Relaxed structures: P-3m1 MgCl2(0001) on Cmcm InI(001)

8 cells of MgCl2(0001) on 3 of InI(001), with [5-1-40] along [310]; the film is strained by +0.9% and +0.7% in the plane and −0.3% along its normal. The learned potential PET-MAD placed the film on the substrate, for up to three pairs of terminations. DFT then relaxed up to 6 Å on each side of the interface, with the rest of the substrate held and the rest of the film rigid, and the same atoms of each slab alone.

The interface (64 Cl, 30 I, 30 In and 32 Mg atoms), relaxed in r2SCAN+rVV10:
156
Lattice="7.2779 6.3142 0 -7.2779 6.3142 0 0 0 60.48" pbc="T T F"
I -4.857 7.943 7.898
I -0.005 7.943 7.898
I 4.847 7.943 7.898
In -2.435 4.804 8.003
In 2.417 4.804 8.003
In -0.009 11.119 8.003
In 0.014 1.176 10.15
In -2.412 7.491 10.15
In 2.44 7.491 10.15
I -4.856 4.383 10.245
I -0.004 4.383 10.245
I 4.848 4.383 10.245
In -2.426 5.055 12.639
In 2.426 5.055 12.639
I -4.852 8.162 12.639
I 0 8.162 12.639
I 4.852 8.162 12.639
In 0 11.369 12.639
In 0 1.259 14.995
I -4.852 4.467 14.995
I 0 4.467 14.995
I 4.852 4.467 14.995
In -2.426 7.573 14.995
In 2.426 7.573 14.995
In -2.426 5.055 17.35
In 2.426 5.055 17.35
I -4.852 8.162 17.35
I 0 8.162 17.35
I 4.852 8.162 17.35
In 0 11.369 17.35
In 0 1.259 19.706
I -4.852 4.467 19.706
I 0 4.467 19.706
I 4.852 4.467 19.706
In -2.426 7.573 19.706
In 2.426 7.573 19.706
In -2.426 5.055 22.061
In 2.426 5.055 22.061
I -4.852 8.162 22.061
I 0 8.162 22.061
I 4.852 8.162 22.061
In 0 11.369 22.061
In 0 1.259 24.417
I -4.852 4.467 24.417
I 0 4.467 24.417
I 4.852 4.467 24.417
In -2.426 7.573 24.417
In 2.426 7.573 24.417
I -4.861 8.272 26.786
I 0.001 8.271 26.78
I 4.867 8.272 26.786
In -2.419 5.149 26.86
In 2.435 5.148 26.858
In 0.009 11.464 26.867
In 0.002 1.5 29.012
In -2.426 7.795 28.998
In 2.429 7.792 28.996
I -4.849 4.613 29.06
I 4.857 4.616 29.061
I 0.004 4.65 29.071
Cl -1.791 6.172 32.447
Cl 1.869 6.171 32.446
Cl -3.615 9.321 32.447
Cl 0.039 9.33 32.4
Cl 3.694 9.322 32.443
Cl 0.04 2.999 32.491
Cl -5.431 6.207 32.474
Cl 5.511 6.206 32.472
Mg -1.781 4.073 33.823
Mg 1.86 4.073 33.825
Mg -3.603 7.231 33.83
Mg 0.039 7.231 33.788
Mg 3.682 7.231 33.827
Mg -1.778 10.389 33.778
Mg 1.857 10.389 33.776
Mg 0.04 0.916 33.873
Cl -1.791 1.977 35.206
Cl 1.869 1.977 35.208
Cl -3.607 5.118 35.169
Cl 0.039 5.138 35.171
Cl 3.686 5.119 35.169
Cl -1.77 8.291 35.156
Cl 1.85 8.291 35.153
Cl 0.04 11.413 35.169
Cl 0.041 3.026 38.263
Cl -5.418 6.183 38.263
Cl -1.778 6.183 38.263
Cl 1.86 6.183 38.263
Cl 5.499 6.183 38.263
Cl -3.598 9.34 38.263
Cl 0.041 9.34 38.263
Cl 3.68 9.34 38.263
Mg 0.041 0.921 39.62
Mg -1.778 4.078 39.62
Mg 1.861 4.078 39.62
Mg -3.598 7.235 39.62
Mg 0.041 7.235 39.62
Mg 3.68 7.235 39.62
Mg -1.778 10.392 39.62
Mg 1.861 10.392 39.62
Cl -1.778 1.974 40.975
Cl 1.86 1.974 40.975
Cl -3.598 5.131 40.975
Cl 0.041 5.131 40.975
Cl 3.68 5.131 40.975
Cl -1.778 8.288 40.975
Cl 1.86 8.288 40.975
Cl 0.041 11.445 40.975
Cl 0.041 3.026 44.093
Cl -5.418 6.183 44.093
Cl -1.778 6.183 44.093
Cl 1.86 6.183 44.093
Cl 5.499 6.183 44.093
Cl -3.598 9.34 44.093
Cl 0.041 9.34 44.093
Cl 3.68 9.34 44.093
Mg 0.041 0.921 45.45
Mg -1.778 4.078 45.45
Mg 1.861 4.078 45.45
Mg -3.598 7.235 45.45
Mg 0.041 7.235 45.45
Mg 3.68 7.235 45.45
Mg -1.778 10.392 45.45
Mg 1.861 10.392 45.45
Cl -1.778 1.974 46.805
Cl 1.86 1.974 46.805
Cl -3.598 5.131 46.805
Cl 0.041 5.131 46.805
Cl 3.68 5.131 46.805
Cl -1.778 8.288 46.805
Cl 1.86 8.288 46.805
Cl 0.041 11.445 46.805
Cl 0.035 3.028 49.895
Cl -5.423 6.186 49.895
Cl -1.784 6.186 49.895
Cl 1.855 6.186 49.895
Cl 5.494 6.186 49.895
Cl -3.604 9.343 49.895
Cl 0.035 9.343 49.895
Cl 3.674 9.343 49.895
Mg 0.034 0.923 51.25
Mg -1.786 4.08 51.25
Mg 1.853 4.08 51.25
Mg -3.605 7.237 51.25
Mg 0.034 7.237 51.25
Mg 3.673 7.237 51.25
Mg -1.786 10.395 51.25
Mg 1.853 10.395 51.25
Cl -1.783 1.975 52.617
Cl 1.856 1.975 52.617
Cl -3.603 5.132 52.617
Cl 0.036 5.132 52.617
Cl 3.675 5.132 52.617
Cl -1.783 8.289 52.617
Cl 1.856 8.289 52.617
Cl 0.036 11.446 52.617

The strained slab of P-3m1 MgCl2(0001) alone (64 Cl and 32 Mg atoms), relaxed in r2SCAN+rVV10:
96
Lattice="7.2779 6.3142 0 -7.2779 6.3142 0 0 0 33.6" pbc="T T F"
Cl 0.041 3.032 6.725
Cl -5.418 6.19 6.724
Cl -1.778 6.19 6.724
Cl 1.861 6.188 6.725
Cl 5.498 6.189 6.725
Cl -3.598 9.345 6.726
Cl 0.041 9.347 6.724
Cl 3.679 9.347 6.724
Mg 0.04 0.929 8.09
Mg -1.781 4.087 8.089
Mg 1.859 4.087 8.092
Mg -3.598 7.247 8.086
Mg 0.04 7.244 8.089
Mg 3.678 7.243 8.091
Mg -1.778 10.401 8.091
Mg 1.859 10.401 8.089
Cl -1.779 1.98 9.444
Cl 1.862 1.98 9.445
Cl -3.599 5.139 9.442
Cl 0.04 5.137 9.444
Cl 3.681 5.137 9.445
Cl -1.777 8.295 9.444
Cl 1.86 8.295 9.445
Cl 0.042 11.451 9.445
Cl 0.049 3.03 12.522
Cl -5.41 6.188 12.522
Cl -1.771 6.188 12.522
Cl 1.868 6.188 12.522
Cl 5.507 6.188 12.522
Cl -3.59 9.345 12.522
Cl 0.049 9.345 12.522
Cl 3.688 9.345 12.522
Mg 0.049 0.925 13.879
Mg -1.77 4.082 13.879
Mg 1.869 4.082 13.879
Mg -3.59 7.24 13.879
Mg 0.049 7.24 13.879
Mg 3.688 7.24 13.879
Mg -1.77 10.397 13.879
Mg 1.869 10.397 13.879
Cl -1.771 1.978 15.234
Cl 1.868 1.978 15.234
Cl -3.59 5.135 15.234
Cl 0.049 5.135 15.234
Cl 3.688 5.135 15.234
Cl -1.771 8.293 15.234
Cl 1.868 8.293 15.234
Cl 0.049 11.45 15.234
Cl 0.049 3.03 18.352
Cl -5.41 6.188 18.352
Cl -1.771 6.188 18.352
Cl 1.868 6.188 18.352
Cl 5.507 6.188 18.352
Cl -3.59 9.345 18.352
Cl 0.049 9.345 18.352
Cl 3.688 9.345 18.352
Mg 0.049 0.925 19.709
Mg -1.77 4.082 19.709
Mg 1.869 4.082 19.709
Mg -3.59 7.24 19.709
Mg 0.049 7.24 19.709
Mg 3.688 7.24 19.709
Mg -1.77 10.397 19.709
Mg 1.869 10.397 19.709
Cl -1.771 1.978 21.064
Cl 1.868 1.978 21.064
Cl -3.59 5.135 21.064
Cl 0.049 5.135 21.064
Cl 3.688 5.135 21.064
Cl -1.771 8.293 21.064
Cl 1.868 8.293 21.064
Cl 0.049 11.45 21.064
Cl 0.043 3.033 24.154
Cl -5.415 6.19 24.154
Cl -1.776 6.19 24.154
Cl 1.863 6.19 24.154
Cl 5.501 6.19 24.154
Cl -3.596 9.347 24.154
Cl 0.043 9.347 24.154
Cl 3.682 9.347 24.154
Mg 0.042 0.928 25.509
Mg -1.778 4.085 25.509
Mg 1.861 4.085 25.509
Mg -3.597 7.242 25.509
Mg 0.042 7.242 25.509
Mg 3.681 7.242 25.509
Mg -1.778 10.399 25.509
Mg 1.861 10.399 25.509
Cl -1.776 1.98 26.876
Cl 1.863 1.98 26.876
Cl -3.595 5.137 26.876
Cl 0.044 5.137 26.876
Cl 3.683 5.137 26.876
Cl -1.776 8.294 26.876
Cl 1.863 8.294 26.876
Cl 0.044 11.451 26.876
